Relaxed surfaces of TiCoGe (P-62m)

Miller indices refer to the conventional cell with roughly a = 6.2 Å, c = 3.7 Å. A slab's termination, or an adsorbate's site, needn't be the most stable one. Unless it was free, the lattice is the bulk crystal's, which may come from another functional.

A (20-21) slab (24 Co, 24 Ge and 24 Ti atoms, net moment 3.6 μB), relaxed in r2SCAN:
72
Lattice="6.2634 0 0 0 18.0868 0 0 0 23.3804" pbc="T T F"
Co 4.822 16.704 7.703
Ge 3.239 2.651 7.878
Ge 0.02 11.75 7.901
Ge 0.012 0.395 8.074
Ti 1.812 4.773 8.174
Ge 3.011 9.376 8.161
Ti 5.021 14.018 8.178
Ge 6.24 6.623 8.501
Ge 2.958 15.586 8.485
Ti 2.561 0.182 8.58
Ti 5.645 9.294 8.585
Co 0.918 2.581 8.666
Co 3.895 7.245 8.718
Co 4.007 11.593 8.68
Co 0.69 16.233 8.726
Ti 5.015 4.291 8.9
Ti 1.868 13.271 8.901
Co 4.701 1.525 9.469
Co 1.531 10.594 9.492
Ti 1.821 7.804 10.109
Ti 4.933 16.804 10.134
Ge 3.112 5.491 10.227
Ge 0.009 14.509 10.302
Co 0.765 0.513 10.429
Co 0.739 5.094 10.445
Co 3.871 14.104 10.44
Ti 2.654 2.92 10.514
Co 3.914 9.578 10.453
Ti 5.742 11.96 10.55
Ge 0.002 2.816 10.779
Ti 4.977 7.18 10.844
Ge 3.116 11.853 10.79
Ti 1.843 16.232 10.882
Ge 3.138 0.4 11.031
Ge 0.009 9.45 11.047
Co 4.689 4.365 11.66
Co 1.558 13.363 11.72
Ge 3.141 8.278 12.333
Ge 0.006 17.328 12.35
Ti 4.974 1.496 12.499
Ti 1.845 10.548 12.537
Ge 6.248 5.876 12.59
Ge 3.134 14.912 12.602
Ti 2.61 5.768 12.83
Co 0.739 3.624 12.94
Co 0.782 8.15 12.927
Co 3.871 12.634 12.936
Ti 5.786 14.808 12.867
Co 3.897 17.215 12.952
Ge 3.141 3.219 13.079
Ti 1.802 0.925 13.247
Ge 6.244 12.237 13.153
Ti 4.953 9.924 13.271
Co 4.662 7.134 13.889
Co 1.569 16.203 13.912
Ti 5 4.457 14.479
Ti 1.883 13.438 14.481
Co 3.821 1.496 14.654
Co 0.875 6.135 14.7
Co 0.764 10.483 14.663
Co 4.049 15.147 14.714
Ti 2.513 8.434 14.796
Ti 5.693 17.546 14.801
Ge 6.09 2.142 14.895
Ge 3.108 11.105 14.879
Ti 1.889 3.711 15.202
Ge 6.143 8.352 15.219
Ti 4.944 12.956 15.206
Ge 3.143 17.333 15.306
Ge 3.152 5.978 15.48
Ge 0.107 15.078 15.503
Co 1.69 1.024 15.677

A (20-21) slab with S added as an adsorbate (24 Co, 24 Ge, 1 S and 24 Ti atoms, net moment 3.6 μB), relaxed in r2SCAN with the first 37 atoms held:
73
Lattice="6.2634 0 0 0 18.0868 0 0 0 23.3804" pbc="T T F"
Co 4.822 16.704 6.453
Ge 3.239 2.651 6.628
Ge 0.02 11.75 6.651
Ge 0.012 0.395 6.824
Ti 1.812 4.773 6.924
Ge 3.011 9.376 6.911
Ti 5.021 14.018 6.928
Ge 2.958 15.586 7.235
Ti 2.561 0.182 7.33
Ge 6.24 6.623 7.251
Ti 5.645 9.294 7.335
Co 0.918 2.581 7.416
Co 4.007 11.593 7.43
Co 3.895 7.245 7.468
Co 0.69 16.233 7.476
Ti 5.015 4.291 7.65
Ti 1.868 13.271 7.651
Co 4.701 1.525 8.219
Co 1.531 10.594 8.242
Ti 1.821 7.804 8.859
Ti 4.933 16.804 8.884
Ge 3.112 5.491 8.977
Ge 0.009 14.509 9.052
Co 0.765 0.513 9.179
Co 0.739 5.094 9.195
Co 3.914 9.578 9.203
Co 3.871 14.104 9.19
Ti 2.654 2.92 9.264
Ti 5.742 11.96 9.3
Ge 0.002 2.816 9.529
Ge 3.116 11.853 9.54
Ti 4.977 7.18 9.594
Ti 1.843 16.232 9.632
Ge 3.138 0.4 9.781
Ge 0.009 9.45 9.797
Co 4.689 4.365 10.41
Co 1.558 13.363 10.47
Ge 3.133 8.309 11.066
Ge 0.007 17.337 11.091
Ti 4.946 1.503 11.224
Ti 1.823 10.578 11.286
Ge 3.132 14.918 11.349
Ge 6.239 5.832 11.463
Ti 2.614 5.797 11.552
Ti 5.78 14.83 11.61
Co 0.736 3.56 11.654
Co 0.773 8.128 11.653
Co 3.864 12.645 11.677
Co 3.895 17.217 11.703
Ge 3.123 3.254 11.86
Ge 6.232 12.272 11.888
Ti 1.802 0.939 11.979
Ti 4.919 9.987 11.993
Co 4.646 7.226 12.613
Co 1.565 16.208 12.663
Ti 1.874 13.454 13.214
Co 3.805 1.502 13.412
Ti 4.973 4.444 13.368
Ge 6.097 2.074 13.526
Ti 2.482 8.487 13.51
Co 0.753 10.593 13.457
Co 4.05 15.168 13.462
Ti 5.684 17.527 13.541
Co 0.866 6.418 13.572
Ge 3.099 11.141 13.618
Ge 6.084 8.509 13.936
Ti 1.765 3.791 13.977
Ti 4.938 12.968 13.95
Ge 3.134 17.333 14.061
Ge 3.147 6.062 14.168
Ge 0.107 15.079 14.252
Co 1.706 1.039 14.419
S 0.162 5.039 15.151
